Relaxed surfaces of Ta3Al2C (P4132)

Miller indices refer to the conventional cell with roughly a = 7.0 Å. A slab's termination, or an adsorbate's site, needn't be the most stable one. Unless it was free, the lattice is the bulk crystal's, which may come from another functional.

A (110) slab (24 Al, 12 C and 36 Ta atoms), relaxed in r2SCAN:
72
Lattice="7.0554 0 0 0 9.9779 0 0 0 29.0699" pbc="T T F"
Al 3.965 2.417 7.597
Al 4.854 5.067 7.597
Ta 5.499 7.804 7.644
Ta 3.32 9.657 7.644
Al 5.9 0.613 8.113
Al 2.92 6.871 8.113
C 0.882 3.742 8.588
Ta 1.471 1.658 8.804
Ta 0.292 5.826 8.804
Ta 0.882 8.731 9.056
Ta 6.091 3.255 9.448
Ta 2.728 4.229 9.448
C 6.146 7.515 9.571
C 2.674 9.946 9.571
Ta 4.41 8.731 10.078
Ta 3.815 1.67 10.417
Ta 5.004 5.813 10.417
Al 6.533 0.71 10.734
Al 2.286 6.773 10.734
C 4.41 3.742 10.79
Al 1.255 2.492 11.498
Al 0.509 4.991 11.498
Ta 6.761 7.853 11.631
Ta 2.058 9.608 11.631
Ta 5.621 2.907 12.423
Ta 3.198 4.577 12.423
Al 4.805 0.007 12.592
Al 4.015 7.477 12.592
Al 3.031 1.799 13.29
Al 5.789 5.684 13.29
C 0.882 8.731 13.292
Ta 0.317 0.85 13.69
Ta 1.447 6.633 13.69
Ta 0.882 3.742 14.091
C 6.173 2.493 14.535
C 2.646 4.99 14.535
Ta 6.173 8.273 14.535
Ta 2.646 9.188 14.535
Ta 4.41 3.742 14.979
Ta 4.974 0.85 15.38
Ta 3.845 6.633 15.38
Al 2.261 1.799 15.78
Al 6.558 5.684 15.78
C 4.41 8.731 15.778
Al 0.487 0.007 16.478
Al 1.277 7.477 16.478
Ta 6.726 2.907 16.647
Ta 2.093 4.577 16.647
Ta 5.586 7.853 17.439
Ta 3.233 9.608 17.439
Al 4.037 2.492 17.572
Al 4.782 4.991 17.572
Al 5.814 0.71 18.336
C 0.882 3.742 18.28
Al 3.005 6.773 18.336
Ta 1.477 1.67 18.653
Ta 0.287 5.813 18.653
Ta 0.882 8.731 18.992
C 6.201 7.515 19.499
C 2.618 9.946 19.499
Ta 6.256 3.255 19.622
Ta 2.563 4.229 19.622
Ta 4.41 8.731 20.014
Ta 3.82 1.658 20.266
Ta 4.999 5.826 20.266
C 4.41 3.742 20.482
Al 6.447 0.613 20.957
Al 2.372 6.871 20.957
Ta 6.848 7.804 21.426
Ta 1.971 9.657 21.426
Al 1.327 2.417 21.473
Al 0.437 5.067 21.473

A (221) slab (40 Al, 20 C and 60 Ta atoms), relaxed in r2SCAN with the first 40 atoms held:
120
Lattice="9.9779 0 0 4.9889 14.9668 0 0 0 26.9154" pbc="T T F"
Ta 7.085 3.078 11.294
Al 7.483 5.948 11.309
Ta 11.225 13.038 11.269
Ta 4.14 9.81 11.506
Ta 10.376 6.669 11.718
C 6.236 9.146 11.694
Al 4.285 2.963 12.154
Ta 5.786 14.551 12.282
C 9.978 14.551 12.282
Al 9.274 11.172 12.41
Ta 5.387 7.466 12.845
C 11.225 4.989 12.87
Ta 9.129 4.325 13.058
Ta 6.236 1.097 13.294
Al 12.472 8.187 13.254
Ta 12.074 11.058 13.27
Al 13.176 13.773 13.33
Ta 3.343 5.387 13.433
Al 4.989 11.875 13.405
Ta 3.343 0.433 13.482
Ta 1.698 2.91 13.458
C 7.483 2.91 13.458
Al 9.978 8.912 13.511
Ta 6.236 4.723 13.621
Al 8.187 7.014 13.586
Ta 7.085 9.73 13.646
Al 7.483 12.6 13.661
Ta 9.129 1.496 13.858
C 1.247 0.831 14.046
Ta 10.376 13.321 14.07
Al 4.285 9.615 14.505
C 4.989 6.236 14.634
Ta 10.775 6.236 14.634
Al 4.285 2.857 14.762
C 11.225 11.641 15.222
Ta 5.387 14.118 15.197
Ta 9.129 10.977 15.409
Ta 7.085 2.743 15.622
Ta 6.236 7.749 15.646
Al 12.472 14.839 15.606
Al 9.225 4.526 7.595
Ta 10.239 9.138 8.345
C 6.22 6.568 8.364
Al 3.099 0.498 8.533
Al 7.488 9.794 8.472
C 2.604 4.526 8.568
Ta 4.156 5.949 8.58
Ta 1.252 2.917 8.695
Al 3.069 8.657 8.677
Ta 7.03 12.697 8.701
Al 10.012 13.502 8.65
Ta 6.705 4.586 8.814
Ta 8.32 7.015 8.802
Al 4.968 10.614 8.798
Ta 8.286 2.092 8.915
Ta 11.218 6.273 8.899
Al 12.587 14.223 8.908
Ta 12.118 11.325 9.018
C 6.222 2.497 9.175
Ta 4.222 3.186 9.264
Ta 0.448 0.061 9.425
Al 9.267 11.281 9.761
C 10.011 7.864 9.941
Ta 5.759 7.984 9.88
Al 9.292 4.504 10.111
Ta 5.464 0.81 10.424
C 6.218 13.316 10.508
Ta 14.105 12.604 10.701
Al 2.525 1.526 10.874
Ta 2.147 4.427 10.913
Al 3.203 7.158 10.925
Ta 11.222 9.387 10.969
Al 4.987 5.224 11.086
Ta 8.31 8.743 11.11
Ta 6.675 11.221 11.105
C 12.434 11.199 11.099
Ta 8.338 13.704 11.07
Al 8.176 0.348 11.211
Al 9.993 2.23 11.161
Al 9.985 3.57 15.741
Al 8.2 5.489 15.717
Al 4.989 0.589 15.843
Ta 3.354 7.086 15.84
C 7.451 9.582 15.821
Ta 11.664 9.575 15.817
Ta 13.298 12.042 15.799
Ta 6.233 11.394 15.941
Ta 2.133 1.378 16.007
Al 8.196 13.622 15.994
Al 2.517 4.27 16.071
Ta 9.114 8.181 16.224
Ta 5.422 5.023 16.411
C 11.217 7.489 16.419
Al 9.282 1.307 16.82
Ta 10.741 12.778 17.037
C 5.024 12.911 16.971
Al 4.292 9.494 17.161
C 6.257 3.325 17.569
Ta 10.508 5.746 17.553
Ta 4.169 2.63 17.749
Ta 7.12 9.467 17.894
Ta 6.229 14.497 18.017
Ta 8.342 3.784 18.114
Al 7.558 6.552 18.054
Al 9.956 10.166 18.123
Ta 13.301 13.767 18.1
Ta 6.706 1.248 18.171
Al 5.027 7.221 18.247
Ta 12.052 8.067 18.217
Ta 1.244 2.854 18.27
Al 8.055 12.119 18.251
C 2.626 1.231 18.363
Al 3.205 5.307 18.422
Al 12.481 10.98 18.441
Ta 9.166 14.797 18.356
C 11.218 14.218 18.532
Ta 5.251 11.643 18.572
C 10.065 4.4 19.015
Ta 5.806 4.55 19.139
Al 9.205 1.139 19.334

A (211) slab (32 Al, 16 C and 48 Ta atoms), relaxed in r2SCAN with the first 38 atoms held:
96
Lattice="9.9779 0 0 0 12.2203 0 0 0 26.1374" pbc="T T F"
Ta 1.247 3.197 10.996
Ta 7.085 7.27 10.967
Al 9.274 5.379 11.143
Ta 5.387 0.509 11.427
C 6.236 2.546 11.457
Al 0 7.86 11.549
Ta 4.14 3.197 11.687
Al 8.187 11.933 11.771
Al 2.494 0.862 12.177
C 2.494 4.583 12.177
Ta 6.686 4.583 12.177
Al 2.494 8.304 12.177
Ta 0.797 10.693 12.177
C 4.989 10.693 12.177
Al 8.187 9.452 12.583
Ta 4.14 5.969 12.667
Al 0 1.306 12.805
C 6.236 6.619 12.897
Ta 5.387 8.656 12.927
Al 9.274 3.786 13.211
Ta 7.085 1.895 13.387
Ta 1.247 5.969 13.357
Ta 8.332 6.619 13.587
Ta 3.343 10.693 13.647
Ta 2.096 3.197 13.847
Ta 6.236 11.343 13.877
Al 4.285 1.306 14.023
Ta 0.398 8.656 14.307
C 1.247 10.693 14.337
Al 4.989 3.786 14.429
Ta 9.129 11.343 14.567
Al 3.198 7.86 14.651
Ta 1.698 0.509 15.057
C 7.483 0.509 15.057
Al 7.483 4.23 15.057
C 0 6.619 15.057
Ta 5.786 6.619 15.057
Al 7.483 9.008 15.057
Al 9.326 11.895 7.479
Ta 6.957 10.073 7.736
Ta 1.212 1.859 7.823
Ta 8.466 2.389 7.96
Ta 3.211 6.521 8.096
Al 4.175 9.316 8.085
Ta 1.983 11.311 8.19
Ta 6.188 7.447 8.269
C 1.185 6.673 8.376
Ta 0.441 4.568 8.599
Al 4.925 11.845 8.615
Al 3.15 3.794 8.808
Al 7.577 4.922 9.023
Ta 9.216 7.227 8.953
C 7.539 8.663 9.207
Al 7.426 0.183 9.256
Ta 1.692 8.641 9.341
C 9.956 2.539 9.377
Ta 5.863 2.626 9.365
Al 3.215 1.286 9.651
Ta 9.119 10.014 9.769
Al 5.048 5.358 9.882
C 1.249 10.699 10.025
Ta 0.385 0.492 10.094
Al 4.289 7.849 10.317
Ta 6.22 10.032 10.448
Ta 2.056 5.975 10.505
Ta 3.356 10.688 10.725
Ta 8.337 2.547 10.81
Ta 9.14 1.873 15.52
Al 3.209 5.363 15.492
Ta 0.395 4.572 15.711
Al 4.968 9.467 15.654
C 1.29 2.57 15.784
Al 4.234 11.944 16.103
Ta 6.271 1.91 16.173
Ta 1.985 10.067 16.318
Ta 3.379 2.525 16.599
Ta 8.285 6.58 16.57
Ta 1.258 7.23 16.726
Ta 7.196 11.426 16.77
Al 9.237 9.353 17
Ta 5.481 4.605 17.124
Al 0.009 11.96 17.311
C 6.224 6.69 17.392
Ta 4.123 7.249 17.438
Al 8.252 3.789 17.489
Ta 6.531 8.738 17.732
Ta 0.794 2.533 17.806
C 2.567 8.609 17.762
C 5.151 2.659 17.89
Al 2.522 0.207 18.01
Al 2.619 4.859 18.003
Ta 4.027 10.019 18.337
Al 8.183 1.314 18.378
Al 0.137 5.257 18.442
C 5.939 10.771 18.363
Ta 5.339 0.67 18.457

A (310) slab (40 Al, 20 C and 60 Ta atoms), relaxed in r2SCAN:
120
Lattice="7.0554 0 0 0 22.3112 0 0 0 26.1984" pbc="T T F"
Al 4.836 19.337 7.568
C 0.812 17.804 7.89
C 6.171 4.854 8.118
Ta 5.094 3.133 8.245
Ta 6.648 11.255 8.174
Al 5.921 8.45 8.31
Al 6.538 13.994 8.27
Ta 0.746 6.231 8.354
Ta 6.126 16.908 8.359
Al 3.977 10.306 8.53
Al 0.488 1.745 8.685
Al 2.361 3.827 8.714
Ta 2.081 12.535 8.742
Ta 3.828 15.063 8.666
Ta 2.676 17.715 8.7
Ta 5.501 21.959 8.693
Al 2.94 20.736 8.754
Ta 0.279 19.559 8.904
Ta 4.387 5.951 9.021
C 2.636 7.24 9.013
Ta 1.451 9.028 9.241
Ta 3.292 1.214 9.509
Al 4.777 12.584 9.701
Al 1.291 15.248 9.721
C 4.439 16.744 9.711
C 0.905 11.115 9.76
Ta 6.71 4.407 10.189
Ta 5.036 18.733 10.325
C 6.128 20.701 10.288
Ta 0.903 21.961 10.462
Al 5.812 1.748 10.622
Al 6.543 7.324 10.588
Ta 3.857 8.3 10.626
Ta 6.177 10.183 10.706
Al 4.009 3.675 10.776
Ta 2.061 5.96 10.849
Ta 5.653 15.232 10.834
Al 0.524 17.502 10.894
Al 2.295 19.453 11.021
Ta 2.621 10.967 11.095
Ta 0.299 12.847 11.055
Al 3.016 13.858 11.112
Ta 4.417 21.557 11.31
C 2.656 0.54 11.437
Ta 1.461 2.402 11.418
Ta 3.198 16.732 11.549
Al 4.798 5.887 11.894
C 0.929 4.465 11.968
Al 1.264 8.587 12.038
C 4.379 10.019 11.979
Ta 6.76 20.05 12.31
Ta 4.973 12.08 12.612
C 6.17 13.93 12.56
Ta 0.888 15.266 12.691
Al 5.802 17.359 12.828
Al 6.565 0.638 12.869
Ta 3.851 1.673 12.912
Ta 6.207 3.507 12.924
Al 4.02 19.285 13.004
Ta 5.596 8.537 13.074
Ta 2.069 21.583 13.125
Al 0.492 10.835 13.195
Ta 2.679 4.302 13.275
Ta 0.324 6.136 13.286
Al 3.038 7.171 13.329
Al 2.274 12.761 13.37
Ta 4.416 14.854 13.507
C 2.642 16.19 13.638
Ta 1.446 18.04 13.586
Ta 3.233 10.07 13.888
C 4.456 3.344 14.23
C 0.851 20.101 14.22
Al 4.792 21.533 14.16
Al 1.27 1.922 14.304
Ta 6.725 13.388 14.65
Ta 4.989 5.407 14.78
C 6.184 7.269 14.762
Ta 0.889 8.563 14.889
Al 6.543 16.262 15.086
Ta 3.827 17.273 15.144
Ta 6.149 19.153 15.103
Al 5.823 10.667 15.177
Ta 5.589 1.848 15.349
Al 4.052 12.618 15.304
Al 0.482 4.134 15.422
Ta 2.126 14.888 15.365
Ta 2.649 19.937 15.492
Al 3.015 0.485 15.61
Al 2.284 6.061 15.576
Ta 0.329 21.82 15.573
Ta 4.431 8.159 15.737
C 2.6 9.419 15.91
Ta 1.508 11.387 15.873
Ta 3.182 3.402 16.009
C 4.433 19.006 16.438
C 0.911 13.376 16.487
Al 4.818 14.872 16.477
Al 1.249 17.536 16.497
Ta 6.819 6.595 16.689
Ta 4.979 21.092 16.957
C 6.164 0.569 17.185
Ta 0.859 1.858 17.177
Ta 3.806 10.561 17.294
Al 6.468 9.384 17.445
Al 5.888 3.982 17.485
Al 4.016 6.064 17.513
Ta 1.974 8.161 17.505
Ta 6.204 12.405 17.498
Ta 0.3 15.057 17.533
Ta 5.608 17.585 17.457
Al 0.45 19.814 17.668
Ta 4.273 1.578 17.845
Ta 2.598 13.212 17.839
Al 3.01 16.126 17.928
Al 2.393 21.671 17.889
Ta 1.566 4.676 17.953
Ta 3.12 18.865 18.025
C 2.643 2.955 18.081
C 4.34 12.316 18.308
Al 1.308 10.783 18.631

A (211) slab (32 Al, 16 C and 48 Ta atoms), relaxed in r2SCAN:
96
Lattice="9.9779 0 0 0 12.2203 0 0 0 26.3615" pbc="T T F"
Al 9.14 1.175 7.741
Ta 8.184 10.575 7.699
Ta 7.074 3.093 7.843
C 6.171 10.705 8.004
Ta 1.194 11.511 7.967
Al 9.919 3.774 8.155
Ta 5.441 8.552 8.304
Al 8.158 7.899 8.431
Ta 4.213 11.275 8.547
C 2.58 0.522 8.713
Al 2.529 4.261 8.742
Al 2.578 8.992 8.674
Ta 6.657 0.458 8.93
C 5.163 6.588 8.878
Ta 0.778 6.603 8.952
Al 8.176 5.358 9.218
Ta 4.106 1.822 9.377
Al 0.049 9.422 9.471
C 6.204 2.542 9.567
Ta 5.452 4.649 9.601
Ta 1.235 1.826 9.907
Al 9.267 11.918 9.916
Ta 7.029 10.06 10.128
Ta 3.354 6.641 10.169
Ta 8.319 2.529 10.275
Ta 2.116 11.32 10.558
Ta 6.271 7.272 10.652
Al 4.255 9.427 10.691
Ta 0.381 4.56 10.967
C 1.262 6.591 10.968
Al 4.977 11.923 11.134
Al 3.187 3.796 11.25
Ta 9.137 7.296 11.266
C 0.049 2.523 11.691
Ta 5.777 2.521 11.7
Al 7.497 4.941 11.738
Ta 1.707 8.655 11.713
Al 7.483 0.161 11.778
C 7.513 8.666 11.774
Al 3.187 1.317 12.102
Al 4.975 5.369 12.345
Ta 9.138 10.037 12.284
Ta 0.392 0.518 12.481
C 1.245 10.673 12.49
Al 4.29 7.851 12.777
Ta 2.092 5.962 12.877
Ta 6.245 10.036 12.956
Ta 8.333 2.565 13.188
Ta 3.344 10.674 13.174
Ta 1.256 3.203 13.405
Ta 7.081 7.277 13.485
Al 9.279 5.388 13.584
Ta 5.381 0.5 13.881
C 6.233 2.566 13.871
Al 9.964 7.87 14.017
Ta 4.149 3.201 14.078
Al 8.176 11.921 14.259
Al 2.494 0.858 14.583
C 2.524 4.572 14.587
Ta 6.696 4.584 14.648
Al 2.508 8.298 14.624
Ta 0.788 10.717 14.662
C 5.038 10.715 14.67
Ta 4.148 5.943 15.096
Al 8.176 9.442 15.111
Al 9.966 1.316 15.227
C 6.251 6.647 15.394
Ta 5.37 8.678 15.394
Al 9.244 3.812 15.671
Ta 1.282 5.967 15.709
Ta 7.105 1.919 15.804
Ta 3.33 10.71 16.086
Ta 2.04 3.179 16.233
Ta 8.343 6.597 16.193
Al 4.278 1.321 16.446
Ta 6.224 11.412 16.454
Ta 0.463 8.59 16.76
C 1.215 10.696 16.794
Al 5.038 3.816 16.89
Ta 9.095 11.416 16.985
Al 3.187 7.88 17.143
Ta 1.668 0.561 17.431
Ta 5.767 6.636 17.409
C 0.174 6.651 17.484
C 7.569 0.497 17.649
Al 7.518 8.977 17.62
Al 7.567 4.247 17.687
Ta 9.202 1.964 17.814
Al 3.169 5.34 17.93
Ta 0.452 4.687 18.058
Al 4.931 9.464 18.206
Ta 6.183 1.728 18.395
C 1.182 2.533 18.358
Ta 2.085 10.145 18.519
Al 4.151 12.064 18.621
Ta 3.195 2.664 18.663

A (311) slab (40 Al, 20 C and 60 Ta atoms), relaxed in r2SCAN with the first 43 atoms held:
120
Lattice="9.9779 0 0 4.9889 16.5464 0 0 0 25.2003" pbc="T T F"
Ta 5.387 3.129 10.641
Al 2.494 7.617 10.673
Ta 8.332 1.008 10.936
Ta 6.686 11.282 11.321
C 12.472 11.282 11.321
Al 9.978 14.618 11.273
Al 9.978 7.945 11.368
Ta 3.343 5.009 11.705
Ta 10.376 2.888 12
Ta 6.236 5.61 12.044
Ta 7.085 8.425 12.044
Ta 4.14 12.561 12.044
Al 12.472 14.946 11.968
Al 3.198 2.044 12.2
Al 9.274 10.317 12.2
Ta 5.786 0.752 12.384
C 9.978 0.752 12.384
C 11.225 4.889 12.384
C 6.236 13.162 12.384
Al 4.285 7.733 12.568
Al 8.187 16.006 12.568
Ta 9.129 5.489 12.724
Ta 12.074 9.626 12.724
Ta 11.225 12.441 12.724
Al 7.483 3.105 12.8
Ta 5.387 15.162 12.768
Ta 8.332 13.042 13.064
C 7.483 6.769 13.448
Ta 11.675 6.769 13.448
Al 4.989 10.105 13.4
Al 4.989 3.433 13.496
Ta 8.332 0.496 13.832
Al 7.483 10.433 14.096
Ta 10.376 14.922 14.127
Ta 1.247 1.097 14.172
Ta 2.096 3.912 14.172
Ta 9.129 8.049 14.172
Al 4.285 5.805 14.327
Al 13.176 14.078 14.327
C 6.236 0.376 14.511
C 11.225 8.649 14.511
Ta 5.786 12.786 14.511
C 9.978 12.786 14.511
Ta 13.158 13.824 7.648
Al 7.561 7.351 7.726
Ta 2.033 0.877 7.883
Al 4.336 2.843 7.904
Ta 9.122 4.989 7.944
Al 13.142 11.03 7.909
Ta 10.405 11.733 7.928
C 11.157 13.964 7.985
Ta 6.208 14.764 7.973
Al 9.16 0.072 8.098
C 11.073 5.522 8.112
C 10.193 9.679 8.084
Al 3.291 8.379 8.324
Ta 5.814 9.81 8.321
Al 7.577 12.144 8.395
Ta 7.046 2.171 8.534
Ta 6.283 4.903 8.616
Ta 10.429 7.639 8.577
Ta 9.198 14.439 8.584
Ta 3.122 5.509 8.792
Al 9.907 2.475 9.085
C 7.539 15.808 9.133
Al 5.045 12.438 9.208
Ta 11.665 15.762 9.234
Ta 8.386 9.561 9.42
Al 2.483 2.902 9.813
Ta 5.389 7.379 9.829
Ta 4.136 0.508 9.891
Ta 12.029 12.943 9.946
Ta 11.266 10.076 9.978
Al 8.186 6.553 10.091
Al 14.259 14.821 10.056
C 6.227 1.147 10.195
C 4.909 5.242 10.196
Ta 10.73 5.256 10.285
C 6.291 9.365 10.254
Al 8.196 3.942 10.42
Al 9.243 12.237 10.414
Ta 1.227 0.402 10.573
Ta 4.157 10.019 10.618
Ta 7.093 14.153 10.599
Al 9.268 3.219 14.7
Al 13.184 11.48 14.706
Ta 4.131 0.999 14.805
Ta 7.056 5.117 14.821
Ta 6.265 7.971 14.794
Ta 10.361 10.638 14.811
Al 7.454 15.143 14.931
Ta 3.382 8.49 15.313
C 2.521 2.269 15.576
Ta 6.654 2.293 15.587
Al 10.031 5.624 15.552
Al 4.956 15.581 15.703
Ta 8.293 12.495 15.972
Ta 5.452 10.432 16.205
Ta 11.22 13.072 16.234
Ta 4.191 3.54 16.256
Al 2.6 5.903 16.363
Al 8.24 9.579 16.424
Ta 11.948 15.948 16.359
Ta 10.793 8.282 16.515
Al 9.188 1.47 16.678
C 5.174 8.356 16.653
Ta 1.199 3.348 16.777
C 6.175 4.144 16.787
C 6.187 12.401 16.785
Ta 2.162 0.633 16.863
Ta 5.425 6.298 16.857
Al 8.15 6.973 16.87
Ta 4.048 13.139 16.925
Al 9.213 15.157 16.925
Ta 8.192 4.221 17.116
Al 12.615 10.551 17.1
Ta 6.581 14.251 17.41
C 12.458 14.304 17.431
Al 4.917 1.093 17.528
Al 10.131 10.826 17.611

A (210) slab (32 Al, 16 C and 48 Ta atoms), relaxed in r2SCAN:
96
Lattice="7.0554 0 0 0 15.7764 0 0 0 27.3019" pbc="T T F"
Al 4.863 4.21 7.568
Ta 1.49 0.499 7.672
C 2.895 14.743 7.66
C 0.918 2.54 7.901
Al 2.15 11.205 7.914
Ta 4.18 13.241 7.867
Al 0.531 9.184 8.023
Ta 5.591 6.846 8.33
Al 2.984 5.773 8.54
Ta 6.111 1.946 8.764
Ta 0.302 4.531 8.831
Ta 3.308 8.626 8.916
Al 6.462 14.842 8.897
Ta 2.703 2.811 8.967
Ta 3.821 0.135 9.183
Ta 6.717 11.976 9.163
Ta 1.99 13.617 9.484
Al 3.999 11.243 9.835
Al 5.826 9.321 9.893
Ta 0.96 7.228 10.009
C 4.407 2.008 10.105
C 6.204 5.944 10.095
Al 1.187 0.528 10.358
Ta 5.019 4.076 10.41
Ta 1.458 10.074 10.649
Al 4.766 13.616 10.584
C 2.691 8.26 10.891
C 0.888 12.204 10.859
Al 2.304 4.853 10.986
Ta 4.441 6.947 10.954
Al 0.508 2.929 11.161
Ta 5.61 0.667 11.407
Al 3.005 15.102 11.844
Ta 3.198 2.252 11.92
Ta 6.162 11.404 11.942
Ta 0.294 14.077 11.914
Ta 6.773 5.615 12.184
Ta 3.864 9.588 12.219
Ta 2.611 12.253 12.208
Al 6.575 8.553 12.285
Ta 2.091 7.243 12.732
Al 4.019 4.956 12.981
Al 5.784 3.034 13.091
Ta 0.863 0.927 13.211
C 4.401 11.45 13.264
C 6.158 15.378 13.258
Al 1.282 10.034 13.529
Ta 4.966 13.554 13.538
Ta 1.438 3.8 13.764
Al 4.809 7.32 13.773
C 2.631 1.976 14.044
C 0.873 5.904 14.038
Ta 4.391 0.65 14.091
Al 2.256 14.32 14.211
Al 0.491 12.398 14.32
Ta 5.619 10.111 14.57
Al 3.047 8.801 15.016
Ta 6.138 5.101 15.094
Ta 0.336 7.766 15.083
Ta 3.246 11.739 15.118
Ta 3.821 3.277 15.388
Ta 2.634 5.95 15.36
Ta 6.726 15.102 15.381
Al 6.532 2.252 15.458
Ta 2.082 0.911 15.895
Al 4.036 14.425 16.141
Ta 0.913 10.407 16.348
Al 5.832 12.501 16.316
C 4.416 5.15 16.443
C 6.219 9.094 16.41
Al 1.238 3.738 16.718
Ta 4.985 7.28 16.653
Al 4.715 1.05 16.943
Ta 1.492 13.278 16.892
C 2.677 11.41 17.207
C 0.879 15.346 17.197
Ta 4.487 10.126 17.293
Al 2.299 8.033 17.408
Al 0.472 6.111 17.467
Ta 5.518 3.737 17.818
Ta 0.293 1.443 18.119
Ta 3.189 5.378 18.139
Ta 6.231 14.543 18.335
Al 2.934 2.512 18.405
Ta 6.836 8.728 18.386
Ta 3.83 12.823 18.471
Ta 2.583 15.408 18.538
Al 6.512 11.581 18.762
Ta 2.064 10.508 18.971
Al 4.058 8.17 19.279
Ta 0.652 4.113 19.435
Al 5.677 6.149 19.388
C 4.446 14.814 19.401
Ta 5.018 1.078 19.63
C 6.423 2.611 19.642
Al 1.336 13.144 19.733

A (311) slab (40 Al, 20 C and 60 Ta atoms), relaxed in r2SCAN with the first 44 atoms held:
120
Lattice="9.9779 0 0 4.9889 16.5464 0 0 0 25.6322" pbc="T T F"
Al 4.285 4.725 10.873
Al 8.187 12.998 10.873
Ta 9.129 2.481 11.029
Ta 2.096 6.618 11.029
Ta 11.225 9.433 11.029
Al 7.483 0.096 11.105
Ta 5.387 12.154 11.073
Ta 8.332 10.033 11.368
Al 4.989 7.097 11.705
Al 4.989 0.424 11.8
Ta 1.698 3.761 11.752
C 7.483 3.761 11.752
Ta 13.321 14.034 12.136
Al 7.483 7.425 12.4
Ta 10.376 11.914 12.432
Ta 2.096 0.904 12.476
Ta 9.129 5.04 12.476
Ta 6.236 14.635 12.476
Al 4.285 2.796 12.632
Al 13.176 11.07 12.632
C 11.225 5.641 12.816
Ta 5.786 9.777 12.816
C 9.978 9.777 12.816
C 11.225 13.914 12.816
Al 9.274 0.212 13
Al 3.198 8.485 13
Ta 7.085 2.105 13.156
Ta 6.236 4.92 13.156
Ta 10.376 7.641 13.2
Al 7.483 12.13 13.232
Ta 9.129 14.515 13.156
Ta 3.343 5.521 13.496
Al 9.978 2.584 13.832
Al 4.989 12.458 13.928
C 7.483 15.794 13.88
Ta 11.675 15.794 13.88
Ta 8.332 9.522 14.264
Al 2.494 2.912 14.527
Ta 4.14 0.527 14.604
Ta 5.387 7.401 14.559
Ta 11.225 10.122 14.604
Ta 12.074 12.937 14.604
Al 8.187 6.557 14.759
Al 14.263 14.83 14.759
Al 5.12 16.22 7.594
Ta 11.56 12.777 7.791
Ta 8.175 6.337 8.078
Al 7.622 16.46 8.09
Al 4.262 11.909 8.23
Al 8.158 3.568 8.336
Ta 5.428 4.218 8.351
C 6.168 6.435 8.429
Ta 11.177 7.203 8.422
Ta 12.046 9.964 8.357
Ta 9.062 13.96 8.357
C 11.127 14.665 8.401
C 5.187 2.166 8.534
Al 9.168 9.089 8.519
Ta 0.813 2.228 8.689
Al 8.23 0.96 8.771
Al 2.599 4.619 8.83
Ta 5.452 0.087 8.997
Ta 4.208 6.911 9.026
Ta 7.034 11.226 8.96
Ta 6.234 14 9.014
Ta 13.222 14.614 9.212
C 2.551 8.277 9.542
Al 9.906 11.511 9.488
Al 10.032 4.911 9.641
Ta 6.679 8.244 9.665
Ta 3.4 2.035 9.874
Ta 4.127 9.532 10.335
Al 12.446 11.937 10.261
Ta 6.273 2.562 10.407
Ta 7.045 5.419 10.379
Ta 5.37 16.418 10.381
Al 9.275 7.31 10.49
Al 8.191 15.589 10.507
C 6.223 10.176 10.617
C 1.294 1.86 10.671
C 4.927 14.255 10.66
Ta 10.741 14.263 10.674
Ta 10.747 5.233 14.919
C 6.209 9.449 14.922
C 6.275 1.161 14.96
C 4.939 5.3 14.983
Al 8.18 3.932 15.145
Al 9.28 12.258 15.139
Ta 1.289 0.443 15.234
Ta 5.365 3.16 15.254
Ta 4.13 10.026 15.304
Ta 7.045 14.141 15.253
Al 2.41 7.612 15.385
Ta 8.386 0.939 15.739
Ta 6.683 11.369 15.931
Al 10.032 14.646 15.995
C 12.548 11.259 16.114
Al 9.797 7.999 16.285
Ta 3.245 5.004 16.448
Ta 10.441 2.8 16.617
Ta 6.297 5.624 16.636
Ta 4.217 12.646 16.598
Ta 6.889 8.53 16.679
Al 12.571 14.92 16.802
Ta 5.813 0.79 16.944
Al 3.272 2.078 16.878
C 11.228 4.924 17.04
C 10.153 0.8 17.128
Al 9.139 10.481 17.106
C 8.057 6.939 17.152
Al 4.254 7.75 17.242
Ta 11.188 12.32 17.217
C 6.172 13.121 17.215
Ta 9.224 5.274 17.345
Ta 11.89 9.603 17.278
Ta 5.425 15.311 17.28
Al 8.164 16.006 17.295
Al 7.645 2.999 17.584
Ta 8.175 13.24 17.561
Al 5.157 3.39 18.028
